Relaxed surfaces of NiMnO3 (R-3)

Miller indices refer to the conventional cell with roughly a = 4.9 Å, c = 13.6 Å. A slab's termination, or an adsorbate's site, needn't be the most stable one. Unless it was free, the lattice is the bulk crystal's, which may come from another functional.

A (0001) slab (6 Mn, 6 Ni and 18 O atoms, net moment 6 μB), relaxed in r2SCAN:
30
Lattice="4.8804 0 0 -2.4402 4.2265 0 0 0 27.2129" pbc="T T F"
Ni 0 0 7.554
O 1.775 0.032 8.031
O 3.965 1.521 8.031
O 1.581 2.674 8.031
Mn 0 2.818 9
Mn 2.44 1.409 9.161
O 0.827 1.547 10.152
O -1.514 2.736 10.152
O 0.687 4.17 10.152
Ni 0 0 11.06
Ni 0 2.818 11.655
O 1.493 0.07 12.547
O 4.073 1.258 12.547
O 1.754 2.898 12.547
Mn 2.44 1.409 13.454
Mn 0 0 13.759
O 3.248 0.151 14.666
O 0.947 1.338 14.666
O 3.126 2.737 14.666
Ni 0 2.818 15.558
Ni 2.44 1.409 16.153
O -0.687 1.466 17.061
O 1.514 2.899 17.061
O -0.827 4.088 17.061
Mn 0 0 18.052
Mn 0 2.818 18.213
O 0.666 1.377 19.182
O -1.581 2.962 19.182
O 0.915 4.115 19.182
Ni 2.44 1.409 19.659
